Relaxed structures from a DFT study of one Ne atom in densified amorphous SiO2

They can include metastable forms, forms that only their symmetry keeps from distorting, and reference structures, such as a clean host or a free molecule. Many lattices were held, and may come from another functional. Learned potentials proposed many of the starting structures, and made any amorphous part.

A cell of the film with one added Ne (1 Ne, 80 O and 40 Si atoms), relaxed in r2SCAN+rVV10:
121
Lattice="11.7493 -0.0662 -0.1625 -0.0661 11.8733 -0.0341 -0.1629 -0.0379 11.2884" pbc="T T T"
O 8.019 5.283 -0.068
O 3.173 7.326 0.035
Si 1.964 6.286 0.273
O 0.603 7.177 0.393
O 2.341 9.874 0.394
Si 9.524 4.99 0.508
Si 3.51 8.787 0.6
Si 10.321 10.569 0.644
O 0.097 11.121 0.62
O 6.894 7.512 0.689
O 10.341 8.949 0.807
O 6.18 1.687 0.877
O 2.151 1.253 1.105
O 10.111 6.32 1.212
Si 11.125 7.577 1.195
O 6.055 11.015 1.17
O 9.336 3.815 1.574
O 2.184 5.336 1.566
O 9.845 11.466 1.918
Si 5.978 0.527 2.036
O 3.681 8.514 2.205
Si 6.917 7.526 2.298
O 11.675 1.618 2.406
Si 1.537 1.625 2.542
O 4.472 4.303 2.481
O 4.54 0.884 2.699
Si 2.871 4.499 2.773
O 0.037 7.977 2.79
O 6.114 8.858 2.779
O 6.263 6.169 2.878
O 8.421 7.701 2.88
Si 10.394 0.784 2.964
O 2.146 3.062 2.97
Si 8.782 3.401 3.025
O 7.168 3.698 3.092
O 9.151 1.822 3.157
O 6.901 0.217 3.345
Si 5.85 4.657 3.29
O 2.052 0.374 3.438
Si 4.62 9.026 3.422
Si 3.615 0.15 3.807
O 4.021 10.482 3.789
O 8.467 10.118 3.962
O 9.636 4.261 4.118
O 2.588 5.356 4.125
Si 8.69 8.545 4.243
O 10.886 0.202 4.41
Si -0.01 8.249 4.367
Si 7.378 11.168 4.527
O 10.207 8.315 4.723
O 5.339 4.538 4.819
O 4.846 8.231 4.842
O 0.925 9.525 4.788
Ne 6.223 1.966 5.127
O 0.629 6.975 5.091
O 3.686 0.86 5.264
O 0.427 4.452 5.321
Si 1.511 5.648 5.291
O 7.555 8.06 5.312
Si 10.624 4.011 5.387
O 6.266 10.325 5.392
O 8.16 0.21 5.652
O 10.605 2.447 5.684
Si 11.238 0.981 5.802
Si 6.131 8.734 5.753
O 1.083 1.197 6.249
O 7.51 4.537 6.157
Si 5.896 4.499 6.318
Si 1.573 9.627 6.282
Si 2.619 0.688 6.487
O 2.648 8.45 6.538
O 2.372 10.969 6.646
O 10.047 4.823 6.668
O 2.302 5.871 6.689
O 10.365 0.32 7.016
Si 8.74 0.529 7.104
O 5.552 5.854 7.086
O 5.292 3.255 7.165
Si 8.566 5.084 7.247
O 5.917 8.407 7.329
O 0.303 9.413 7.276
O 8.154 2.018 7.378
O 8.425 6.659 7.602
Si 2.601 7.2 7.567
O 3.346 1.451 7.713
Si 5.466 7.054 8.134
Si 4.162 2.767 8.225
O 3.074 3.979 8.334
O 8.081 11.599 8.344
O 8.799 9.231 8.377
O 3.91 7.159 8.483
O 10.714 7.5 8.528
O 8.204 4.288 8.627
Si 9.135 7.68 8.63
Si 0.24 8.527 8.629
O 1.458 7.491 8.661
Si 8.293 2.681 8.841
O 0.356 3.66 8.944
O 9.8 2.318 9.255
Si 1.891 3.944 9.428
Si 8.299 10.398 9.387
O 6.238 6.719 9.51
O 4.873 2.513 9.665
O 0.302 9.562 9.85
Si 11.002 3.134 9.903
O 7.341 2.066 9.978
O 1.586 0.067 10.117
O 8.671 7.39 10.145
O 6.942 9.911 10.13
O 5.423 0.054 10.17
O 2.341 2.649 10.295
O 1.819 5.28 10.287
Si 5.891 1.586 10.517
O 9.299 10.835 10.588
O 10.427 4.433 10.686
Si 7.324 6.692 10.701
Si 1.034 10.582 10.846
Si 1.449 1.479 10.921
Si 5.675 10.527 10.918
O -0.043 2.105 11.026
O 4.575 9.352 11.012

A cell of the film with one added Ne (1 Ne, 80 O and 40 Si atoms), relaxed in r2SCAN+rVV10:
121
Lattice="11.7493 -0.0662 -0.1625 -0.0661 11.8733 -0.0341 -0.1629 -0.0379 11.2884" pbc="T T T"
O 8.017 5.279 -0.055
O 3.236 7.333 0.055
Ne 3.858 0.145 0.192
O 2.335 9.843 0.224
Si 2.007 6.31 0.284
O 0.631 7.189 0.379
Si 9.529 4.997 0.501
Si 3.529 8.824 0.569
O 6.88 7.491 0.67
Si 10.335 10.557 0.691
O 0.122 11.083 0.695
O 10.337 8.933 0.823
O 6.215 1.708 0.893
O 2.019 1.352 1.123
O 10.131 6.314 1.22
Si 11.147 7.568 1.193
O 6.183 11.051 1.22
O 9.36 3.801 1.551
O 2.174 5.378 1.6
O 9.853 11.453 1.96
Si 6 0.566 2.067
O 3.61 8.614 2.192
Si 6.893 7.526 2.28
O 11.63 1.661 2.489
O 4.45 4.334 2.486
Si 1.489 1.683 2.588
O 4.522 0.905 2.66
O 6.062 8.848 2.739
Si 2.856 4.541 2.811
O 8.397 7.752 2.846
O 0.064 7.959 2.788
O 6.268 6.168 2.895
Si 10.365 0.781 3.009
O 2.122 3.109 3.025
Si 8.778 3.394 2.998
O 7.165 3.698 3.055
O 9.109 1.81 3.157
Si 5.847 4.649 3.28
O 6.83 0.311 3.449
O 2.043 0.412 3.434
Si 4.585 9.06 3.405
Si 3.61 0.193 3.795
O 4.029 10.528 3.797
O 8.397 10.169 3.96
O 9.633 4.249 4.095
O 2.582 5.405 4.168
Si 8.658 8.595 4.21
Si -0.025 8.256 4.358
O 10.845 0.194 4.455
Si 7.323 11.206 4.582
O 10.185 8.383 4.673
O 5.344 4.462 4.806
O 4.814 8.249 4.817
O 0.938 9.514 4.772
O 0.563 6.976 5.122
O 3.675 0.906 5.253
O 0.42 4.443 5.3
Si 1.474 5.665 5.319
O 7.53 8.079 5.273
Si 10.616 4.012 5.369
O 6.226 10.33 5.429
O 8.112 0.223 5.717
O 10.59 2.455 5.703
Si 6.101 8.729 5.738
Si 11.212 0.984 5.838
O 7.519 4.542 6.116
O 1.063 1.182 6.272
Si 5.908 4.436 6.301
Si 1.581 9.621 6.267
Si 2.613 0.689 6.477
O 2.641 8.433 6.541
O 10.045 4.854 6.634
O 2.391 10.963 6.607
O 2.209 5.874 6.753
O 10.332 0.341 7.055
O 5.337 3.161 7.127
O 5.53 5.774 7.09
Si 8.707 0.54 7.163
Si 8.562 5.127 7.199
O 5.901 8.348 7.301
O 0.308 9.425 7.26
O 8.081 2.017 7.424
O 8.421 6.705 7.542
Si 2.577 7.209 7.602
O 3.342 1.427 7.719
Si 5.458 6.998 8.114
Si 4.216 2.709 8.221
O 3.176 3.963 8.36
O 8.876 9.245 8.397
O 8.088 11.595 8.41
O 3.907 7.122 8.48
O 10.733 7.467 8.481
O 8.185 4.358 8.589
Si 9.155 7.675 8.606
Si 0.217 8.556 8.623
O 1.486 7.583 8.727
Si 8.318 2.76 8.83
O 0.426 3.752 8.924
O 9.863 2.438 9.104
Si 1.967 3.961 9.431
Si 8.358 10.383 9.43
O 6.242 6.687 9.489
O 4.941 2.414 9.647
Si 11.025 3.237 9.835
O 0.169 9.615 9.826
O 5.759 0.026 10.15
O 1.459 0.113 10.117
O 7.451 2.2 10.061
O 8.682 7.349 10.111
O 7.055 9.792 10.207
O 2.341 2.632 10.281
O 1.914 5.288 10.309
Si 6.027 1.591 10.529
O 10.415 4.504 10.636
O 9.342 10.866 10.627
Si 7.324 6.677 10.683
Si 0.972 10.593 10.815
Si 1.369 1.53 10.92
O -0.098 2.2 10.997
Si 5.828 10.512 10.974
O 4.64 9.419 11.07

A cell of the film with one added Ne (1 Ne, 80 O and 40 Si atoms), relaxed in r2SCAN+rVV10:
121
Lattice="11.7493 -0.0662 -0.1625 -0.0661 11.8733 -0.0341 -0.1629 -0.0379 11.2884" pbc="T T T"
O 8.029 5.25 -0.062
O 3.177 7.315 0.046
Si 1.974 6.261 0.26
O 0.602 7.136 0.373
O 2.314 9.848 0.381
Si 9.532 4.96 0.519
Si 3.486 8.775 0.631
Si 10.319 10.534 0.64
O 0.083 11.113 0.602
O 6.886 7.469 0.679
O 10.357 8.914 0.798
O 6.15 1.702 0.899
O 2.143 1.218 1.125
O 10.113 6.292 1.229
Si 11.135 7.541 1.188
O 6.136 11.032 1.217
O 9.34 3.779 1.579
O 2.184 5.303 1.55
O 9.842 11.413 1.925
Si 5.956 0.545 2.063
O 3.608 8.495 2.24
Si 6.897 7.497 2.288
O 11.656 1.58 2.422
O 4.452 4.276 2.502
Si 1.518 1.597 2.556
O 4.48 0.853 2.662
O 6.06 8.815 2.75
Si 2.85 4.478 2.778
O 0.058 7.936 2.779
O 6.275 6.126 2.878
O 8.397 7.729 2.863
Si 10.379 0.734 2.972
O 2.12 3.042 2.976
Si 8.77 3.35 3.021
O 9.131 1.769 3.147
O 7.156 3.645 3.081
Si 5.846 4.615 3.288
O 6.807 0.29 3.434
Si 4.586 8.997 3.429
O 2.025 0.348 3.461
Si 3.594 0.128 3.806
O 4.016 10.464 3.8
O 8.393 10.156 3.959
O 9.614 4.203 4.127
O 2.554 5.349 4.122
Si 8.664 8.584 4.219
O 10.859 0.151 4.421
Si -0.019 8.23 4.351
Si 7.311 11.194 4.569
O 10.194 8.374 4.672
O 5.353 4.474 4.819
O 4.837 8.203 4.843
O 0.952 9.482 4.764
O 0.565 6.942 5.104
O 3.68 0.853 5.258
O 0.408 4.409 5.303
Si 1.471 5.623 5.29
O 7.552 8.07 5.3
Si 10.611 3.961 5.39
O 6.227 10.31 5.429
O 8.093 0.233 5.692
O 10.602 2.399 5.696
Si 11.216 0.925 5.815
Si 6.117 8.711 5.756
O 7.521 4.48 6.168
O 1.063 1.12 6.266
Si 5.907 4.416 6.316
Si 1.592 9.582 6.26
Si 2.615 0.641 6.479
O 2.65 8.393 6.528
O 2.409 10.915 6.614
O 10.049 4.779 6.674
O 2.249 5.831 6.7
O 10.328 0.274 7.026
Si 8.709 0.512 7.137
O 5.3 3.141 7.113
O 5.544 5.752 7.112
O 0.315 9.394 7.249
Si 8.57 5.048 7.254
O 5.905 8.332 7.318
O 8.151 2.005 7.428
O 8.427 6.628 7.585
Si 2.586 7.156 7.573
O 3.33 1.39 7.72
Si 5.46 6.981 8.127
Si 4.174 2.697 8.201
O 3.1 3.922 8.322
O 8.763 9.201 8.376
O 8.048 11.572 8.37
O 3.902 7.088 8.477
O 10.709 7.5 8.502
O 8.214 4.276 8.649
Si 9.128 7.654 8.618
Si 0.237 8.525 8.612
O 1.459 7.493 8.67
Si 8.307 2.671 8.885
O 0.385 3.633 8.958
O 9.819 2.305 9.28
Si 1.926 3.916 9.429
Si 8.277 10.361 9.4
O 6.249 6.681 9.5
O 4.896 2.457 9.635
O 0.288 9.573 9.821
Si 11.025 3.122 9.917
O 7.361 2.063 10.033
O 1.597 0.063 10.12
O 8.68 7.348 10.136
O 5.447 0.029 10.216
O 6.934 9.867 10.163
O 2.372 2.643 10.332
O 1.861 5.272 10.261
Si 5.902 1.569 10.538
O 9.288 10.797 10.591
O 10.447 4.42 10.699
Si 7.33 6.654 10.695
Si 1.024 10.577 10.831
Si 1.467 1.469 10.938
O -0.022 2.099 11.046
Si 5.7 10.512 10.98
Ne 4.786 4.872 11.11
O 4.581 9.362 11.109
